Relaxed structures from a DFT study of an O vacancy near the interface of SiO2 on Si0.5Ge0.5(001) strained to Si

They can include metastable forms and reference structures, such as a clean host or a free molecule. Learned potentials proposed many of the starting structures, and made any amorphous part.

A periodic cell (Ge88H12O137Si178), relaxed in HSE06:
415
Lattice="10.8886 10.8886 0 -10.8886 10.8886 0 0.5626 0.159 30.5215" pbc="T T T"
O -8.007 8.182 0.147
O 2.856 8.158 0.137
O -2.524 2.676 0.257
O -2.5 13.576 0.269
Si 1.694 7.078 0.594
Si -6.929 9.339 0.624
Si 3.921 9.324 0.624
Si 4.389 15.064 0.621
Si 1.717 17.992 0.6
Si -1.738 9.118 0.726
Si -9.559 12.124 0.712
Si 1.288 12.144 0.692
Si -6.481 15.048 0.682
Si -1.738 20.016 0.739
Si -1.446 3.783 0.833
Si -3.377 7.351 0.766
Si -3.59 12.44 0.763
Si 7.27 12.437 0.756
Si -3.38 18.251 0.777
Si -1.437 14.689 0.866
Si 2.806 5.41 1.896
Ge -5.257 8.233 1.944
Ge 5.615 8.235 1.94
Si 2.816 16.309 1.886
Si -2.575 5.495 2.002
Ge 0.131 8.229 1.96
Si -8.067 10.88 2.01
Si 2.772 10.87 1.991
Ge 5.699 13.688 2.034
Si -2.577 16.398 2.018
Ge 0.139 19.131 1.962
Si -2.592 10.827 2.112
Si 8.278 10.832 2.112
Ge -5.158 13.675 2.068
Ge 0.107 2.632 2.168
Ge 0.114 13.533 2.191
Ge -6.672 6.782 3.32
Ge 4.209 6.779 3.321
Ge 4.191 12.28 3.342
Si 1.534 4.079 3.393
Ge -1.178 6.794 3.432
Si 1.483 9.544 3.43
Si -9.391 9.554 3.427
Ge -6.669 12.279 3.374
Si 1.544 14.984 3.396
Ge -1.17 17.695 3.436
Si -3.881 4.155 3.46
Si -3.997 9.559 3.476
Si 6.877 9.56 3.473
Si -3.866 15.049 3.482
Ge -1.262 12.162 3.566
Ge 9.618 12.165 3.558
Ge -5.325 5.439 4.831
Ge 0.175 5.394 4.847
Si -8.013 8.183 4.755
Si -2.584 8.196 4.799
Si 2.87 8.18 4.755
Si -8.006 13.656 4.799
Si 2.883 13.658 4.795
Ge -5.329 16.329 4.835
Si -2.588 19.091 4.795
Si -2.58 2.769 4.854
Ge 0.148 10.807 4.929
Ge -5.346 10.897 4.869
Ge 5.523 10.906 4.851
Si -2.568 13.657 4.865
Ge 0.179 16.292 4.851
Ge 0.148 21.702 4.919
Si -1.229 4.071 6.249
Ge -3.91 6.821 6.228
Ge 1.57 6.806 6.218
Si -6.729 9.518 6.218
Si 4.155 9.522 6.211
Ge -9.34 12.265 6.229
Ge 1.55 12.266 6.229
Ge 6.955 12.278 6.243
Si -6.696 14.982 6.235
Si 4.195 14.98 6.232
Ge -3.911 17.712 6.226
Ge 1.574 17.701 6.222
Si -1.277 9.49 6.272
Ge -3.923 12.279 6.254
Si -1.219 14.963 6.254
Si -1.278 20.384 6.265
Si -2.58 5.406 7.625
Ge -5.316 8.213 7.632
Ge 0.145 8.165 7.636
Ge 5.571 8.217 7.626
Si -8.042 10.853 7.634
Si 2.847 10.853 7.633
Si 8.289 10.867 7.644
Si -2.58 16.297 7.623
Ge 0.142 19.059 7.634
Ge 0.151 2.743 7.659
Si 2.875 5.422 7.652
Si -2.594 10.865 7.653
Ge 0.156 13.631 7.663
Ge -5.309 13.664 7.651
Ge 5.579 13.662 7.651
Si 2.877 16.31 7.652
Si 1.547 4.075 9.048
Ge -1.237 6.769 9.037
Si 1.513 9.52 9.037
Si 6.949 9.543 9.046
Ge 4.183 12.25 9.019
Ge -6.706 12.253 9.019
Ge -1.239 17.66 9.035
Si 1.511 20.411 9.038
Ge 4.205 6.817 9.064
Si -3.939 9.543 9.051
Ge -1.254 12.243 9.072
Ge 9.63 12.242 9.067
Si -3.902 14.98 9.05
Si 1.549 14.964 9.051
Si 6.987 14.976 9.05
Ge 4.205 17.701 9.068
Si -2.593 8.167 10.4
Si 8.292 8.168 10.399
Ge -5.33 10.894 10.447
Ge 5.559 10.89 10.446
Si 2.883 2.745 10.45
Ge 0.154 5.382 10.452
Si 2.847 8.209 10.458
Ge 0.143 10.838 10.468
Si -2.591 13.645 10.477
Si 2.882 13.629 10.45
Si 8.297 13.642 10.478
Ge -5.277 16.307 10.465
Ge 0.151 16.273 10.452
Ge 5.613 16.302 10.466
Si 2.844 19.097 10.457
Ge 0.139 21.729 10.467
Si -1.288 9.482 11.81
Si 9.597 9.48 11.809
Si -6.727 9.577 11.845
Si 4.166 9.574 11.85
Si -1.227 4.069 11.873
Si 4.223 4.076 11.858
Ge -3.879 6.805 11.87
Ge 1.544 6.773 11.857
Ge -9.326 12.238 11.851
Ge 1.564 12.232 11.854
Ge -3.974 12.289 11.885
Ge 6.917 12.281 11.884
Si -1.229 14.96 11.876
Si 4.224 14.956 11.856
Ge -3.882 17.696 11.875
Ge 1.542 17.661 11.857
Ge 0.066 8.114 13.212
Ge -5.318 8.237 13.184
Ge 5.571 8.237 13.197
Si -2.659 10.799 13.175
Si 8.23 10.793 13.18
Ge 0.173 13.608 13.25
Ge 0.063 19.005 13.213
Ge 0.176 2.724 13.252
Si -2.542 5.408 13.287
Si 2.921 5.407 13.264
Si -8.022 10.886 13.322
Si 2.867 10.879 13.327
Si -2.545 16.299 13.292
Si 2.919 16.287 13.256
Ge -5.337 13.686 13.376
Ge 5.55 13.672 13.372
Ge -1.279 12.135 14.505
Ge 9.619 12.129 14.502
Si 1.589 4.066 14.643
Ge 4.263 6.85 14.643
Si 1.464 9.437 14.557
Si -3.983 9.529 14.648
Si 1.595 14.941 14.639
Ge 4.266 17.731 14.62
Si 1.462 20.333 14.551
Si 6.912 9.522 14.662
Si -3.872 15.034 14.742
Si 7.02 15.019 14.725
Ge -1.251 6.776 14.761
Ge -6.726 12.286 14.826
Ge 4.168 12.27 14.832
Ge -1.247 17.661 14.766
Si 0.049 10.713 15.857
Si 8.374 13.534 15.949
Si 0.057 21.605 15.868
Si 2.796 8.166 15.991
Si -2.518 13.541 15.961
Si 2.799 19.048 15.96
Ge 0.246 5.378 16.083
Ge -5.069 5.692 16.105
Ge 5.824 5.713 16.136
Si -2.649 8.226 16.07
Si 8.251 8.221 16.087
Ge 0.251 16.252 16.075
Si 3.01 2.998 16.219
Ge -5.272 10.872 16.16
Ge 5.621 10.861 16.178
Si 3.012 13.869 16.219
O 1.08 0.872 16.602
O 1.087 11.748 16.585
Si -0.815 3.602 17.226
Si -0.801 14.478 17.232
Si -6.905 9.588 17.346
Si -1.466 9.742 17.344
Si 4.228 4.601 17.366
Si 1.821 6.574 17.41
Si 3.992 9.584 17.385
Si 9.435 9.739 17.355
Si -3.58 12.043 17.404
Si 7.321 12.041 17.403
Si 4.234 15.476 17.35
Si 1.834 17.454 17.379
Si 0.802 2.007 17.724
O 2.29 2.663 17.707
Si 0.808 12.871 17.718
O 2.296 13.529 17.708
Ge -3.947 7.146 17.765
Ge 6.958 7.168 17.808
O 3.065 5.634 17.916
O -2.474 10.929 17.888
O 8.424 10.926 17.897
O 3.075 16.515 17.892
H -7.812 10.542 18.041
H 3.088 10.548 18.068
H -1.26 4.005 18.571
O -5.878 14.847 18.641
O 5.019 14.85 18.631
H -1.217 14.883 18.585
O 1.098 7.198 18.73
O -0.908 8.936 18.656
O -4.098 12.88 18.704
O 6.814 12.892 18.696
O 1.117 18.087 18.693
O -0.89 19.825 18.67
Si -5.559 8.512 18.867
Si 5.348 8.532 18.926
O 0.343 1.249 19.072
O 0.349 12.088 19.055
O -3.351 4.455 19.447
Si -0.271 7.666 19.441
Si -4.562 14.276 19.374
Si 6.319 14.267 19.383
O -3.328 15.335 19.381
Si -0.239 18.545 19.429
O -1.298 6.401 19.469
O -1.268 17.283 19.463
Si -2.875 6.005 19.657
O -4.929 9.79 19.7
Si -2.838 16.868 19.675
O 5.932 9.831 19.762
O -6.16 7.503 20.019
O 4.8 7.497 20.082
Si 0.059 12.108 20.637
Si 0.082 1.248 20.659
O 0.087 8.17 20.931
O 5.841 13.928 20.871
O -5 13.996 20.888
O 0.17 19.027 20.915
O -1.53 12.035 20.988
O 9.384 12.092 21.033
O 0.747 2.59 21.226
O -3.139 6.323 21.239
Si -5.21 10.358 21.192
O -10.152 10.767 21.24
O -6.167 11.652 21.23
O 0.675 13.481 21.188
Si 5.677 10.37 21.271
O 0.739 10.77 21.263
O -3.043 17.072 21.287
O 4.654 11.614 21.367
O 3.264 13.812 21.522
Si -6.334 7.651 21.625
O -7.554 13.809 21.599
Si 4.666 7.603 21.697
O -3.795 10.786 21.804
O 7.081 10.903 21.833
Si -6.09 13.181 21.751
Si 4.719 13.185 21.755
Si 0.079 9.445 21.924
O 1.611 15.832 21.915
Si 0.07 20.323 21.873
O 1.686 4.92 22.029
O -5.956 9.178 22.023
O 3.034 18.145 21.994
Si 1.86 3.298 22.145
O 3.153 7.201 22.086
O 5.052 9.127 22.114
O 9.383 9.719 22.129
Si 8.631 11.149 22.125
Si -2.283 11.169 22.142
Si 1.796 14.214 22.077
O -1.454 9.793 22.321
O -5.369 6.66 22.446
O 5.632 6.578 22.476
Si -3.872 6.114 22.674
Si -3.775 16.88 22.726
Si 2.332 16.954 22.829
Si 2.463 6.011 22.933
O -3.902 4.559 23.145
O -3.79 15.333 23.241
O 0.893 9.08 23.259
O -5.533 13.27 23.269
O 5.219 13.413 23.278
O 0.801 20.041 23.274
O -2.291 12.026 23.503
O 1.591 2.741 23.633
O 8.758 11.839 23.57
O 1.54 13.697 23.581
O 3.48 16.148 23.63
O 3.622 5.168 23.686
O -3.196 6.983 23.859
O 1.331 17.573 23.927
O -3.1 17.776 23.897
O 1.494 6.657 24.048
Si 6.207 14.392 24.105
Si -4.508 14.173 24.164
H 1.978 14.127 24.32
H 2.038 3.143 24.382
Si 0.718 8.013 24.454
Si 0.689 18.955 24.458
O -0.825 7.657 24.657
O -0.838 18.663 24.812
Si -3.016 12.362 24.913
O 7.219 13.456 24.944
Si 8.102 12.103 25.011
Si 4.083 4.978 25.212
Si -2.295 7.297 25.163
O -5.438 14.999 25.231
O 5.334 15.241 25.171
Si 3.928 16.021 25.164
Si -2.268 18.108 25.241
O 7.195 10.813 25.435
O -3.829 11.011 25.411
O 1.284 8.64 25.81
O 2.739 15.127 25.822
O 4.077 17.479 25.827
O 1.42 19.514 25.765
O 2.846 4.143 25.856
O 4.261 6.436 25.875
O -1.78 12.661 25.937
O -2.861 8.575 26.003
O 9.33 12.348 26.031
O -2.213 5.95 26.074
O -2.112 16.73 26.092
O 7.953 8.375 26.168
O 5.444 8.818 26.227
O -5.402 8.854 26.174
Si -4.005 9.682 26.346
H -8.055 10.643 26.344
Si 6.88 9.563 26.425
H 2.863 10.548 26.354
O 0.727 13.603 26.633
O 0.799 2.681 26.665
Si 4.59 7.621 26.929
Si -6.298 7.698 26.893
Si 2.15 9.405 26.933
Si -8.714 9.465 26.919
Si -0.707 2.263 27.134
Si 2.067 3.558 27.141
Si -0.789 13.191 27.095
Si 2.007 14.475 27.105
O -1.483 3.667 27.429
Si -1.908 5.238 27.495
O 3.234 8.309 27.485
O -7.583 8.452 27.532
O -1.471 14.572 27.616
Si -1.889 16.138 27.58
O 3.104 13.545 27.842
O -3.964 10.238 27.878
O 6.895 10.2 27.922
O -7.757 13.525 27.927
O 5.286 15.078 27.916
O -5.428 6.87 27.994
O -5.6 15.1 27.98
O 1.104 20.86 28.028
O 1.621 4.795 28.063
O 5.432 6.892 28.114
O 1.147 9.955 28.082
O 1.581 15.681 28.075
O -0.692 6.065 28.206
O -0.61 11.994 28.184
O -5.471 12.4 28.284
O 5.364 12.376 28.268
O -0.7 17.001 28.289
O -0.518 1.213 28.365
O -3.269 5.337 28.356
O -3.277 16.285 28.379
Si 4.558 13.753 28.517
Si -6.298 13.754 28.576
Si 6.034 16.363 28.59
Si -4.854 16.382 28.664
Si 0.111 10.783 29.009
Si 6.145 11.149 28.997
Si -4.695 11.157 28.991
Si 0.592 5.541 29.053
Si 11.044 10.787 29.055
Si 0.602 16.454 29.092
O -0.962 9.753 29.668
O 9.937 9.774 29.686
O 1.428 6.707 29.794
O -5.743 10.24 29.821
O 5.089 10.238 29.823
O 1.473 17.62 29.788
H -3.119 7.265 29.862
H -3.113 18.166 29.872
O -3.601 11.824 29.968
O 7.237 11.825 29.969
O 0.02 4.472 30.109
O 4.408 14.075 30.097
O -6.441 14.05 30.158
O 0.058 15.401 30.175
O 5.747 16.31 30.19
H 2.49 2.305 30.266
O 5.783 5.405 30.265
O 0.87 11.363 30.305
H 2.505 13.2 30.271
O -9.896 11.235 30.356
